Relaxed structures from a DFT study of these cases:
- tris(acetylacetonato)ruthenium adsorbed on amorphous Si3N4 with 4.3 NH2 and 4.3 NH per nm²
- the reaction N-H* + Ru(acac)3 → N-Ru(acac)2* + Hacac (Ru(acac)3 = tris(acetylacetonato)ruthenium) on amorphous Si3N4 with 4.3 NH2 and 4.3 NH per nm²

They can include metastable forms and reference structures, such as a clean host or a free molecule. Learned potentials proposed many of the starting structures, and made any amorphous part.

A slab (C15H77N92O6RuSi62, net moment 1 μB), relaxed in r2SCAN+rVV10 with the first 78 atoms held:
253
Lattice="14.8504 0 0 -0.2059 15.6823 0 0 0 32.5" pbc="T T F"
H 13.02 4.703 6
H 5.492 12.544 6
H 11.577 2.737 6.169
H 2.224 5.796 6.18
H 4.048 10.578 6.169
H 9.546 13.637 6.18
H 4.895 0.087 6.398
H 6.408 2.757 6.418
H 12.217 7.928 6.398
H 13.73 10.598 6.418
H 0.223 4.558 6.589
H 7.545 12.399 6.589
H 4.157 3.87 6.727
H 11.479 11.711 6.727
H 0.017 7.137 6.786
H 7.34 14.978 6.786
Si 12.192 3.86 6.898
Si 4.664 11.701 6.898
H 9.923 7.277 7.009
H 2.395 15.118 7.009
H 13.265 0.943 7.178
H 5.736 8.784 7.178
N 12.342 7.451 7.282
N 4.814 15.292 7.282
H 1.965 1.413 7.474
N 8.97 2.868 7.483
N 0.587 4.529 7.536
Si 2.178 5.07 7.478
H 9.287 9.254 7.474
N 1.441 10.709 7.483
N 7.909 12.37 7.536
Si 9.501 12.911 7.478
N 3.631 4.099 7.553
H 8.647 6.42 7.608
H 5.314 6.986 7.606
N 10.953 11.94 7.553
H 1.118 14.262 7.608
H 12.636 14.827 7.606
Si 7.124 2.7 7.714
N 10.98 4.927 7.706
Si 14.446 10.541 7.714
N 3.452 12.768 7.706
N 5.484 6.014 7.828
N 12.807 13.855 7.828
Si 10.975 6.671 7.867
Si 13.918 7.426 7.882
Si 3.447 14.512 7.867
Si 6.389 15.267 7.882
N 8.33 5.551 8.019
N 0.802 13.392 8.019
N 13.073 3.293 8.276
N 5.545 11.134 8.276
N 2.119 1.667 8.433
Si 9.514 4.366 8.401
N 9.441 9.508 8.433
Si 1.986 12.207 8.401
N 6.909 1.189 8.522
Si 13.011 1.568 8.501
N 14.232 9.03 8.522
Si 5.483 9.41 8.501
Si 4.238 5.205 8.708
Si 11.56 13.046 8.708
Si 14.318 4.451 8.774
Si 6.811 5.541 8.783
N 2.79 6.118 8.84
Si 6.79 12.292 8.774
Si 14.133 13.382 8.783
N 10.112 13.959 8.84
Si 9.845 1.893 8.914
N 6.641 3.792 8.904
Si 2.317 9.734 8.914
N 13.964 11.633 8.904
N 11.346 1.037 8.985
N 3.818 8.878 8.985
N 14.023 6.166 9.137
N 6.495 14.007 9.137
N 10.729 7.092 9.543
N 3.201 14.934 9.543
Si 3.142 1.029 9.626
N 14.389 1.177 9.563
Si 0.965 2.202 9.621
Si 10.46 8.867 9.629
N 6.861 9.009 9.558
Si 8.285 10.036 9.616
N 9.851 3.392 9.785
Si 2.898 7.544 9.839
N 2.319 11.234 9.784
Si 10.225 15.387 9.839
N 9.028 0.708 9.889
N 1.499 8.551 9.891
N 4.63 1.681 9.988
Si 5.541 3.096 10.039
N 0.441 3.804 10.013
N 11.941 9.531 9.993
Si 12.863 10.938 10.037
N 7.772 11.632 9.996
Si 7.383 1.085 10.217
Si 14.701 8.925 10.214
N 4.681 4.539 10.346
N 6.427 6.387 10.314
N 11.999 12.377 10.343
N 13.737 14.232 10.315
N 2.156 1.872 10.804
Si 13.8 6.338 10.821
N 9.469 9.706 10.811
Si 6.276 14.182 10.825
Si 14.511 0.036 10.898
Si 6.986 7.877 10.898
N 6.781 2.482 11.104
Si 11.033 6.256 11.099
N 14.099 10.316 11.098
Si 3.5 14.102 11.103
N 13.672 7.948 11.228
N 6.361 0.109 11.252
N 12.515 5.318 11.273
N 4.987 13.164 11.285
Si 10.181 3.407 11.44
Si 2.645 11.256 11.44
Si 5.743 5.362 11.509
N 3.498 7.36 11.467
Si 13.043 13.212 11.51
N 10.842 15.211 11.459
Si 4.939 1.024 11.612
Si 0.684 4.347 11.647
N 8.426 7.31 11.622
Si 12.26 8.862 11.607
Si 8.023 12.177 11.624
N 7.716 13.811 11.597
N 0.9 15.143 11.603
N 0.376 5.995 11.669
N 11.707 2.655 11.8
N 9.967 5.088 11.763
N 4.169 10.487 11.775
N 2.434 12.933 11.766
N 11.082 7.673 12.133
N 3.554 15.519 12.14
N 2.3 4.332 12.222
N 9.628 12.172 12.246
N 13.692 0.749 12.271
Si 11.94 0.951 12.281
Si 2.687 2.666 12.265
N 6.159 8.593 12.261
Si 4.418 8.789 12.258
Si 10.019 10.508 12.263
Si 12.715 3.96 12.404
N 7.183 4.755 12.371
Si 8.535 5.783 12.424
Si 5.198 11.777 12.372
N 14.488 12.59 12.37
Si 0.991 13.622 12.421
N 9.085 2.621 12.495
Si 7.459 3.072 12.546
Si 3.134 5.88 12.53
N 1.553 10.502 12.515
Si -0.092 10.902 12.547
Si 10.428 13.769 12.54
H 7.879 14.305 12.47
N 4.335 2.342 12.572
N 14.384 3.475 12.613
H 0.249 6.424 12.582
N 11.666 10.178 12.583
N 6.86 11.292 12.573
Si 2.141 0.12 12.819
Si 9.474 7.962 12.831
N 4.774 5.634 12.887
N 12.078 13.501 12.9
Si 14.692 1.883 13.246
H 1.933 9.858 13.197
N 1.612 1.698 13.293
H 9.516 2.101 13.251
N 8.959 9.543 13.322
Si 7.185 9.717 13.256
H 4.825 2.717 13.373
H 12.133 10.426 13.45
H 12.408 13.006 13.717
H 5.127 5.336 13.784
N 9.447 14.349 13.819
N 11.341 0.968 13.915
N 9.026 6.637 13.879
N 3.842 8.83 13.9
N 1.471 14.487 13.872
N 6.773 2.547 14.048
N 12.168 4.368 13.987
H 11.375 4.993 14.039
N 2.338 6.391 14.028
N 14.076 10.294 14.018
N 4.662 12.111 13.991
H 1.343 6.175 14.105
H 2.401 7.408 14.138
H 3.85 12.711 14.069
H 14.182 9.286 14.165
H 9.596 15.278 14.187
H 3.976 9.757 14.303
H 7.055 1.646 14.41
H 11.687 1.814 14.369
H 11.685 0.191 14.468
H 11.783 7.797 14.534
H 4.23 8.132 14.524
H 9.06 13.691 14.476
H 9.629 6.247 14.591
O 14.313 7.247 14.619
H 5.384 12.415 14.629
H 2.051 14.103 14.604
H 12.875 4.648 14.654
H 6.779 3.231 14.793
H 14.419 10.77 14.844
H 4.321 1.402 14.893
N 14.087 1.796 14.856
N 6.766 9.621 14.91
H 5.882 9.277 15.244
H 14.111 0.867 15.257
H 2.723 1.067 15.52
H 14.568 2.432 15.483
O 3.225 3.715 15.466
C 13.502 7.051 15.542
C 12.206 7.834 15.54
H 7.523 9.339 15.511
H 7.307 6.79 15.677
C 3.717 1.425 15.8
H 12.414 8.884 15.758
O 4.799 5.956 15.926
O 0.885 5.231 15.987
Ru 2.839 5.632 16.007
C 3.577 2.826 16.319
H 11.484 7.464 16.268
H 4.147 0.763 16.549
C 13.691 6.152 16.644
C 5.385 6.881 16.6
O 2.472 7.512 16.582
C 6.87 6.738 16.68
H 2.685 10.237 16.714
C -0.043 5.375 16.872
H 7.109 5.752 17.087
C 3.359 8.263 17.101
C 4.734 7.971 17.182
H 7.322 7.504 17.308
H 12.911 6.124 17.394
C 2.857 9.592 17.582
C 3.803 3.025 17.691
H 5.356 8.701 17.682
H 0.557 3.653 17.986
O 3.128 5.282 17.957
H 1.901 9.464 18.089
H 4.145 2.162 18.246
C 0.111 4.632 18.168
H 3.57 10.085 18.239
C 3.587 4.188 18.426
H 14.01 4.522 18.686
H 0.802 5.185 18.81
C 3.848 4.208 19.905
H 4.519 5.035 20.143
H 4.281 3.275 20.259
H 2.912 4.393 20.437

A slab (C15H77N92O6RuSi62, net moment 1 μB), relaxed in r2SCAN+rVV10 with the first 78 atoms held:
253
Lattice="14.8504 0 0 -0.2059 15.6823 0 0 0 32.5" pbc="T T F"
H 13.02 4.703 6
H 5.492 12.544 6
H 11.577 2.737 6.169
H 2.224 5.796 6.18
H 4.048 10.578 6.169
H 9.546 13.637 6.18
H 4.895 0.087 6.398
H 6.408 2.757 6.418
H 12.217 7.928 6.398
H 13.73 10.598 6.418
H 0.223 4.558 6.589
H 7.545 12.399 6.589
H 4.157 3.87 6.727
H 11.479 11.711 6.727
H 0.017 7.137 6.786
H 7.34 14.978 6.786
Si 12.192 3.86 6.898
Si 4.664 11.701 6.898
H 9.923 7.277 7.009
H 2.395 15.118 7.009
H 13.265 0.943 7.178
H 5.736 8.784 7.178
N 12.342 7.451 7.282
N 4.814 15.292 7.282
H 1.965 1.413 7.474
N 8.97 2.868 7.483
N 0.587 4.529 7.536
Si 2.178 5.07 7.478
H 9.287 9.254 7.474
N 1.441 10.709 7.483
N 7.909 12.37 7.536
Si 9.501 12.911 7.478
N 3.631 4.099 7.553
H 8.647 6.42 7.608
H 5.314 6.986 7.606
N 10.953 11.94 7.553
H 1.118 14.262 7.608
H 12.636 14.827 7.606
Si 7.124 2.7 7.714
N 10.98 4.927 7.706
Si 14.446 10.541 7.714
N 3.452 12.768 7.706
N 5.484 6.014 7.828
N 12.807 13.855 7.828
Si 10.975 6.671 7.867
Si 13.918 7.426 7.882
Si 3.447 14.512 7.867
Si 6.389 15.267 7.882
N 8.33 5.551 8.019
N 0.802 13.392 8.019
N 13.073 3.293 8.276
N 5.545 11.134 8.276
N 2.119 1.667 8.433
Si 9.514 4.366 8.401
N 9.441 9.508 8.433
Si 1.986 12.207 8.401
N 6.909 1.189 8.522
Si 13.011 1.568 8.501
N 14.232 9.03 8.522
Si 5.483 9.41 8.501
Si 4.238 5.205 8.708
Si 11.56 13.046 8.708
Si 14.318 4.451 8.774
Si 6.811 5.541 8.783
N 2.79 6.118 8.84
Si 6.79 12.292 8.774
Si 14.133 13.382 8.783
N 10.112 13.959 8.84
Si 9.845 1.893 8.914
N 6.641 3.792 8.904
Si 2.317 9.734 8.914
N 13.964 11.633 8.904
N 11.346 1.037 8.985
N 3.818 8.878 8.985
N 14.023 6.166 9.137
N 6.495 14.007 9.137
N 10.729 7.092 9.543
N 3.201 14.934 9.543
Si 3.138 1.026 9.628
N 14.388 1.167 9.56
Si 0.962 2.193 9.615
Si 10.461 8.867 9.627
N 6.86 9.009 9.561
Si 8.284 10.035 9.615
N 9.859 3.391 9.788
Si 2.903 7.546 9.838
N 2.334 11.233 9.787
Si 10.224 15.386 9.838
N 9.027 0.709 9.891
N 1.5 8.55 9.892
N 4.622 1.684 9.998
Si 5.542 3.095 10.037
N 0.445 3.79 9.999
N 11.947 9.522 9.996
Si 12.865 10.935 10.038
N 7.77 11.633 9.997
Si 7.381 1.083 10.216
Si 14.705 8.925 10.215
N 4.676 4.533 10.339
N 6.42 6.387 10.316
N 12 12.375 10.344
N 13.742 14.227 10.316
N 2.148 1.867 10.807
Si 13.794 6.344 10.823
N 9.474 9.712 10.804
Si 6.27 14.182 10.824
Si 14.513 0.032 10.897
Si 6.993 7.872 10.899
N 6.785 2.481 11.095
Si 11.015 6.261 11.103
N 14.118 10.326 11.089
Si 3.497 14.101 11.103
N 6.357 0.11 11.253
N 12.504 5.327 11.27
N 13.68 7.954 11.256
N 4.981 13.163 11.273
Si 2.662 11.26 11.449
Si 10.18 3.418 11.45
Si 5.717 5.369 11.506
N 3.517 7.371 11.46
Si 13.043 13.21 11.51
N 10.84 15.211 11.457
Si 4.927 1.015 11.614
Si 0.697 4.341 11.622
N 0.389 5.976 11.593
N 8.441 7.309 11.604
Si 12.245 8.85 11.613
Si 8.025 12.177 11.623
N 7.713 13.812 11.595
N 0.897 15.151 11.618
N 11.706 2.662 11.828
N 9.948 5.094 11.759
N 4.185 10.503 11.828
N 2.427 12.937 11.761
N 11.076 7.672 12.148
N 3.547 15.516 12.141
N 2.302 4.331 12.24
N 9.631 12.172 12.241
N 13.688 0.749 12.264
Si 11.937 0.949 12.272
Si 2.689 2.665 12.26
N 6.163 8.582 12.266
Si 4.417 8.789 12.271
Si 10.016 10.506 12.255
Si 12.728 3.984 12.398
N 7.158 4.753 12.376
Si 8.514 5.785 12.428
Si 5.217 11.818 12.402
N 14.487 12.595 12.378
Si 0.992 13.626 12.427
N 9.081 2.655 12.517
Si 7.442 3.069 12.541
Si 3.098 5.924 12.537
H 0.522 6.464 12.472
N 1.562 10.503 12.52
Si -0.077 10.912 12.532
Si 10.424 13.766 12.541
H 7.85 14.301 12.473
N 4.339 2.34 12.584
N 14.392 3.47 12.588
N 11.669 10.185 12.572
N 6.877 11.294 12.583
Si 2.142 0.12 12.84
N 4.745 5.654 12.892
Si 9.463 7.958 12.852
N 12.077 13.503 12.898
Si 14.691 1.884 13.225
H 9.493 2.063 13.23
Si 7.173 9.711 13.243
H 1.966 9.885 13.215
N 1.617 1.706 13.315
N 8.949 9.548 13.313
H 12.125 10.45 13.437
H 4.79 2.596 13.456
H 5.051 5.112 13.687
H 12.42 13.039 13.726
N 2.143 6.476 13.845
N 9.463 14.325 13.839
N 11.332 0.927 13.905
N 8.971 6.649 13.871
N 3.811 8.774 13.907
N 1.47 14.484 13.88
N 6.744 2.494 14.03
N 12.282 4.569 13.956
N 14.077 10.319 14.019
N 4.802 12.384 13.972
H 11.348 4.94 14.073
H 14.137 9.314 14.143
H 3.875 12.747 14.133
H 6.799 1.495 14.192
H 2.18 7.422 14.191
H 9.493 15.274 14.175
H 11.581 0.088 14.418
H 11.732 1.707 14.417
H 1.604 5.831 14.398
H 4.072 7.949 14.437
H 4.162 9.581 14.413
H 8.925 13.686 14.399
H 2.043 14.107 14.621
H 12.549 4 14.749
N 14.049 1.812 14.833
H 7.12 2.962 14.846
H 9.327 6.348 14.765
H 14.476 10.757 14.841
H 5.143 11.842 14.755
H 6.552 6.131 14.943
N 6.572 9.613 14.858
H 12.708 6.838 15.02
H 6.178 8.715 15.103
H 13.908 0.865 15.162
H 9.097 11.469 15.268
H 10.854 11.697 15.259
H 14.649 2.28 15.503
H 7.263 9.834 15.569
H 12.107 9.8 15.591
C 6.108 5.934 15.922
H 5.028 6.074 15.886
H 13.665 8.044 15.908
C 10.005 11.39 15.868
C 12.864 7.31 15.997
H 6.313 4.889 16.171
C 11.339 9.285 16.152
C 10.146 9.986 16.374
C 11.597 7.952 16.476
H 13.163 6.523 16.69
H 9.91 12.07 16.719
C 6.768 6.816 16.938
O 8.036 6.833 16.872
O 9.124 9.533 16.988
O 10.817 7.179 17.142
H 4.906 7.438 17.743
C 5.978 7.541 17.841
Ru 9.226 7.875 18.118
C 6.441 8.37 18.87
O 9.285 6.231 19.25
O 7.66 8.594 19.162
O 10.451 8.909 19.297
H 4.427 8.791 19.539
H 5.553 10.165 19.576
C 5.453 9.09 19.741
H 10.334 3.956 20.059
C 10.134 6.069 20.187
C 11.134 8.365 20.232
H 12.76 9.737 20.167
C 11.035 7.036 20.655
C 10.11 4.707 20.819
H 5.692 8.903 20.789
C 12.096 9.295 20.913
H 9.105 4.497 21.189
H 11.54 10.116 21.372
H 11.684 6.738 21.466
H 10.822 4.617 21.635
H 12.687 8.793 21.675

A slab (C15H77N92O6RuSi62, net moment 1 μB), relaxed in r2SCAN+rVV10 with the first 78 atoms held:
253
Lattice="14.8504 0 0 -0.2059 15.6823 0 0 0 32.5" pbc="T T F"
H 13.02 4.703 6
H 5.492 12.544 6
H 11.577 2.737 6.169
H 2.224 5.796 6.18
H 4.048 10.578 6.169
H 9.546 13.637 6.18
H 4.895 0.087 6.398
H 6.408 2.757 6.418
H 12.217 7.928 6.398
H 13.73 10.598 6.418
H 0.223 4.558 6.589
H 7.545 12.399 6.589
H 4.157 3.87 6.727
H 11.479 11.711 6.727
H 0.017 7.137 6.786
H 7.34 14.978 6.786
Si 12.192 3.86 6.898
Si 4.664 11.701 6.898
H 9.923 7.277 7.009
H 2.395 15.118 7.009
H 13.265 0.943 7.178
H 5.736 8.784 7.178
N 12.342 7.451 7.282
N 4.814 15.292 7.282
H 1.965 1.413 7.474
N 8.97 2.868 7.483
N 0.587 4.529 7.536
Si 2.178 5.07 7.478
H 9.287 9.254 7.474
N 1.441 10.709 7.483
N 7.909 12.37 7.536
Si 9.501 12.911 7.478
N 3.631 4.099 7.553
H 8.647 6.42 7.608
H 5.314 6.986 7.606
N 10.953 11.94 7.553
H 1.118 14.262 7.608
H 12.636 14.827 7.606
Si 7.124 2.7 7.714
N 10.98 4.927 7.706
Si 14.446 10.541 7.714
N 3.452 12.768 7.706
N 5.484 6.014 7.828
N 12.807 13.855 7.828
Si 10.975 6.671 7.867
Si 13.918 7.426 7.882
Si 3.447 14.512 7.867
Si 6.389 15.267 7.882
N 8.33 5.551 8.019
N 0.802 13.392 8.019
N 13.073 3.293 8.276
N 5.545 11.134 8.276
N 2.119 1.667 8.433
Si 9.514 4.366 8.401
N 9.441 9.508 8.433
Si 1.986 12.207 8.401
N 6.909 1.189 8.522
Si 13.011 1.568 8.501
N 14.232 9.03 8.522
Si 5.483 9.41 8.501
Si 4.238 5.205 8.708
Si 11.56 13.046 8.708
Si 14.318 4.451 8.774
Si 6.811 5.541 8.783
N 2.79 6.118 8.84
Si 6.79 12.292 8.774
Si 14.133 13.382 8.783
N 10.112 13.959 8.84
Si 9.845 1.893 8.914
N 6.641 3.792 8.904
Si 2.317 9.734 8.914
N 13.964 11.633 8.904
N 11.346 1.037 8.985
N 3.818 8.878 8.985
N 14.023 6.166 9.137
N 6.495 14.007 9.137
N 10.729 7.092 9.543
N 3.201 14.934 9.543
Si 3.139 1.028 9.631
N 14.385 1.17 9.567
Si 0.963 2.192 9.618
Si 10.462 8.866 9.626
N 6.86 9.014 9.557
Si 8.286 10.036 9.614
N 9.859 3.392 9.788
Si 2.901 7.544 9.835
N 2.325 11.233 9.785
Si 10.225 15.387 9.84
N 9.028 0.71 9.892
N 1.501 8.552 9.894
N 4.621 1.691 10.008
Si 5.546 3.099 10.046
N 0.456 3.793 9.99
N 11.947 9.523 9.997
Si 12.866 10.936 10.037
N 7.767 11.629 9.997
Si 7.383 1.089 10.22
Si 14.704 8.925 10.216
N 4.678 4.538 10.343
N 6.41 6.399 10.308
N 12.002 12.374 10.339
N 13.745 14.228 10.316
N 2.147 1.865 10.813
Si 13.8 6.342 10.823
N 9.473 9.706 10.805
Si 6.276 14.184 10.825
Si 14.507 0.035 10.906
Si 6.984 7.879 10.89
N 6.785 2.484 11.111
Si 11.025 6.256 11.1
N 14.111 10.323 11.097
Si 3.497 14.104 11.107
N 6.356 0.111 11.246
N 12.51 5.324 11.267
N 13.683 7.952 11.256
N 4.985 13.17 11.294
Si 2.65 11.255 11.442
Si 10.182 3.413 11.452
Si 5.718 5.38 11.503
N 3.516 7.364 11.455
Si 13.045 13.21 11.506
N 10.844 15.211 11.458
Si 4.935 1.02 11.622
Si 0.708 4.335 11.615
N 0.396 5.972 11.592
N 8.427 7.318 11.603
Si 12.251 8.854 11.613
Si 8.027 12.184 11.618
N 7.722 13.817 11.584
N 0.893 15.153 11.629
N 11.711 2.667 11.83
N 9.955 5.095 11.763
N 4.177 10.484 11.789
N 2.429 12.934 11.759
N 11.077 7.672 12.139
N 3.55 15.517 12.145
N 2.311 4.327 12.238
N 9.633 12.17 12.228
N 13.68 0.742 12.278
Si 11.931 0.952 12.291
Si 2.693 2.66 12.269
N 6.162 8.592 12.263
Si 4.408 8.781 12.26
Si 10.016 10.509 12.254
Si 12.747 3.979 12.392
N 7.164 4.771 12.351
Si 8.519 5.794 12.414
Si 5.196 11.794 12.381
N 14.489 12.595 12.376
Si 0.995 13.625 12.43
N 9.08 2.643 12.513
Si 3.102 5.919 12.54
H 0.52 6.456 12.473
N 1.559 10.506 12.528
Si -0.083 10.912 12.542
Si 10.428 13.768 12.531
H 7.895 14.292 12.467
N 4.346 2.339 12.599
Si 7.449 3.091 12.556
N 14.407 3.451 12.564
N 11.663 10.176 12.583
N 6.865 11.314 12.586
Si 2.145 0.116 12.849
Si 9.465 7.969 12.825
N 4.755 5.671 12.896
N 12.076 13.493 12.89
Si 14.693 1.876 13.238
H 9.495 2.044 13.221
Si 7.168 9.727 13.222
H 1.965 9.874 13.21
N 1.623 1.702 13.328
N 8.941 9.551 13.31
H 12.12 10.445 13.448
H 4.782 2.542 13.492
H 5.079 5.171 13.711
H 12.394 12.972 13.694
N 9.428 14.308 13.799
N 11.286 0.974 13.895
N 2.152 6.46 13.855
N 8.997 6.655 13.869
N 3.8 8.765 13.892
N 1.487 14.471 13.886
H 6.672 15.522 13.862
N 12.348 4.578 13.955
N 14.063 10.347 14.033
N 4.695 12.246 13.979
N 6.793 2.644 14.099
H 11.446 5.014 14.079
H 3.706 12.422 14.1
H 2.147 7.411 14.186
H 14.121 9.352 14.214
H 9.482 15.231 14.2
H 11.544 1.808 14.409
H 1.573 5.819 14.369
H 4.037 7.921 14.402
H 4.204 9.54 14.409
H 9.06 13.627 14.446
H 11.394 0.183 14.517
H 5.637 14.205 14.463
H 7.205 1.854 14.584
H 9.596 6.276 14.587
H 2.099 14.087 14.592
H 6.779 3.423 14.744
H 12.599 3.996 14.743
H 5.03 11.608 14.692
C 6.174 15.111 14.742
N 14.06 1.828 14.842
N 6.537 9.658 14.841
H 14.411 10.837 14.848
H 5.654 0.18 15.075
H 13.638 0.958 15.13
H 9.601 3.913 15.114
H 6.385 8.708 15.16
H 12.95 14.473 15.276
H 7.174 10.098 15.497
H 14.716 2.125 15.553
C 7.169 14.872 15.829
O 8.234 0.129 16.004
H 12.336 12.989 15.982
C 9.506 4.195 16.168
H 6.369 12.967 16.234
C 12.806 13.948 16.223
H 8.795 5.015 16.255
H 10.492 4.521 16.508
C 7.115 13.68 16.56
O 10.81 15.133 16.576
H 13.776 13.761 16.679
C 9.077 2.987 16.942
O 9.921 2.037 16.966
C 11.886 14.707 17.134
H 7.239 3.891 17.501
Ru 9.44 0.192 17.597
C 7.823 2.984 17.579
C 7.921 13.301 17.642
H 6.893 11.41 17.83
H 8.659 11.337 18.005
C 7.765 11.926 18.227
O 8.816 14.017 18.207
C 7.304 1.972 18.384
C 12.242 14.886 18.467
O 7.853 0.834 18.604
H 5.316 1.372 18.834
H 13.201 14.493 18.773
H 5.552 3.136 18.873
C 6.005 2.175 19.104
O 10.563 0.415 19.257
H 7.689 11.996 19.313
C 11.502 15.585 19.436
H 6.173 2.103 20.18
C 12.294 0.122 20.8
H 12.48 1.189 20.94
H 13.02 15.261 20.94
H 11.366 15.501 21.559

A slab (H56N92Si62), relaxed in r2SCAN+rVV10 with the first 78 atoms held:
210
Lattice="14.8504 0 0 -0.2059 15.6823 0 0 0 32.5" pbc="T T F"
H 13.02 4.703 6
H 5.492 12.544 6
H 11.577 2.737 6.169
H 2.224 5.796 6.18
H 4.048 10.578 6.169
H 9.546 13.637 6.18
H 4.895 0.087 6.398
H 6.408 2.757 6.418
H 12.217 7.928 6.398
H 13.73 10.598 6.418
H 0.223 4.558 6.589
H 7.545 12.399 6.589
H 4.157 3.87 6.727
H 11.479 11.711 6.727
H 0.017 7.137 6.786
H 7.34 14.978 6.786
Si 12.192 3.86 6.898
Si 4.664 11.701 6.898
H 9.923 7.277 7.009
H 2.395 15.118 7.009
H 13.265 0.943 7.178
H 5.736 8.784 7.178
N 12.342 7.451 7.282
N 4.814 15.292 7.282
H 1.965 1.413 7.474
N 8.97 2.868 7.483
N 0.587 4.529 7.536
Si 2.178 5.07 7.478
H 9.287 9.254 7.474
N 1.441 10.709 7.483
N 7.909 12.37 7.536
Si 9.501 12.911 7.478
N 3.631 4.099 7.553
H 8.647 6.42 7.608
H 5.314 6.986 7.606
N 10.953 11.94 7.553
H 1.118 14.262 7.608
H 12.636 14.827 7.606
Si 7.124 2.7 7.714
N 10.98 4.927 7.706
Si 14.446 10.541 7.714
N 3.452 12.768 7.706
N 5.484 6.014 7.828
N 12.807 13.855 7.828
Si 10.975 6.671 7.867
Si 13.918 7.426 7.882
Si 3.447 14.512 7.867
Si 6.389 15.267 7.882
N 8.33 5.551 8.019
N 0.802 13.392 8.019
N 13.073 3.293 8.276
N 5.545 11.134 8.276
N 2.119 1.667 8.433
Si 9.514 4.366 8.401
N 9.441 9.508 8.433
Si 1.986 12.207 8.401
N 6.909 1.189 8.522
Si 13.011 1.568 8.501
N 14.232 9.03 8.522
Si 5.483 9.41 8.501
Si 4.238 5.205 8.708
Si 11.56 13.046 8.708
Si 14.318 4.451 8.774
Si 6.811 5.541 8.783
N 2.79 6.118 8.84
Si 6.79 12.292 8.774
Si 14.133 13.382 8.783
N 10.112 13.959 8.84
Si 9.845 1.893 8.914
N 6.641 3.792 8.904
Si 2.317 9.734 8.914
N 13.964 11.633 8.904
N 11.346 1.037 8.985
N 3.818 8.878 8.985
N 14.023 6.166 9.137
N 6.495 14.007 9.137
N 10.729 7.092 9.543
N 3.201 14.934 9.543
Si 3.129 1.021 9.638
N 14.384 1.165 9.56
Si 0.957 2.191 9.612
Si 10.459 8.866 9.63
N 6.861 9.012 9.558
Si 8.285 10.035 9.615
N 9.852 3.389 9.789
Si 2.905 7.545 9.844
N 2.319 11.235 9.784
Si 10.219 15.386 9.84
N 9.022 0.717 9.899
N 1.502 8.553 9.897
N 4.608 1.693 9.989
Si 5.523 3.095 10.009
N 0.448 3.791 9.994
N 11.944 9.524 9.999
Si 12.863 10.936 10.038
N 7.772 11.633 9.996
Si 7.366 1.073 10.218
Si 14.704 8.926 10.216
N 4.678 4.538 10.342
N 6.424 6.394 10.304
N 12 12.376 10.343
N 13.747 14.225 10.316
N 2.126 1.853 10.812
Si 13.813 6.342 10.827
N 9.467 9.705 10.81
Si 6.276 14.174 10.822
Si 14.517 0.03 10.899
Si 6.992 7.877 10.897
N 6.685 2.446 11.143
Si 11.039 6.257 11.097
N 14.109 10.323 11.096
Si 3.507 14.131 11.117
N 6.347 0.094 11.23
N 12.523 5.322 11.266
N 13.684 7.952 11.254
N 4.986 13.172 11.299
Si 2.648 11.27 11.438
Si 10.186 3.417 11.452
Si 5.762 5.349 11.487
N 3.522 7.37 11.466
Si 13.045 13.209 11.51
N 10.834 15.203 11.457
Si 4.978 1.078 11.63
Si 0.707 4.336 11.618
N 0.407 5.974 11.601
N 8.431 7.303 11.612
Si 12.252 8.853 11.615
Si 8.025 12.176 11.623
N 7.723 13.813 11.592
N 0.899 15.147 11.627
N 11.711 2.655 11.82
N 9.976 5.092 11.753
N 4.167 10.494 11.785
N 2.438 12.948 11.76
N 11.081 7.668 12.138
N 3.559 15.564 12.144
N 2.314 4.313 12.231
N 9.627 12.159 12.247
N 13.684 0.737 12.266
Si 11.936 0.942 12.269
Si 2.661 2.634 12.277
N 7.204 4.728 12.311
N 6.164 8.59 12.264
Si 4.422 8.793 12.267
Si 10.01 10.493 12.269
Si 12.739 3.976 12.393
Si 8.539 5.772 12.411
Si 5.198 11.779 12.371
N 14.489 12.594 12.377
Si 0.996 13.622 12.43
N 9.087 2.67 12.529
Si 3.125 5.898 12.531
H 0.544 6.45 12.489
N 1.56 10.525 12.53
Si -0.088 10.912 12.543
Si 10.425 13.755 12.543
H 7.86 14.314 12.464
Si 7.442 3.039 12.562
N 14.401 3.456 12.575
N 11.661 10.173 12.586
N 6.86 11.301 12.577
N 4.308 2.318 12.69
H 4.756 3.22 12.83
Si 9.47 7.943 12.842
Si 2.147 0.111 12.852
N 4.765 5.501 12.863
N 12.077 13.496 12.896
H 9.464 1.94 13.125
Si 14.682 1.874 13.227
H 1.934 9.847 13.181
N 1.599 1.686 13.328
N 8.947 9.524 13.326
Si 7.178 9.717 13.266
H 12.117 10.435 13.453
H 12.411 13.025 13.724
H 5.198 5.583 13.769
N 2.205 6.498 13.837
N 11.309 0.922 13.891
N 9.005 6.619 13.868
N 3.861 8.837 13.919
N 9.473 14.293 13.855
N 1.484 14.469 13.886
N 6.866 2.315 14.001
N 12.306 4.558 13.953
N 14.067 10.325 14.025
N 4.668 12.09 14.004
H 11.384 4.951 14.071
H 3.732 12.477 14.062
H 5.892 2.223 14.239
H 2.41 7.424 14.193
H 14.136 9.328 14.194
H 9.449 15.246 14.181
H 3.973 9.781 14.282
H 11.544 0.087 14.415
H 11.684 1.712 14.408
H 8.928 13.64 14.39
H 1.842 5.855 14.523
H 4.365 8.218 14.546
H 5.289 12.689 14.534
H 9.552 6.242 14.628
H 2.062 14.088 14.62
H 12.571 3.984 14.741
N 14.028 1.814 14.83
H 7.453 2.377 14.818
H 14.398 10.809 14.85
N 6.686 9.583 14.906
H 13.871 0.87 15.162
H 5.918 10.165 15.21
H 14.628 2.278 15.502
H 7.455 9.65 15.557
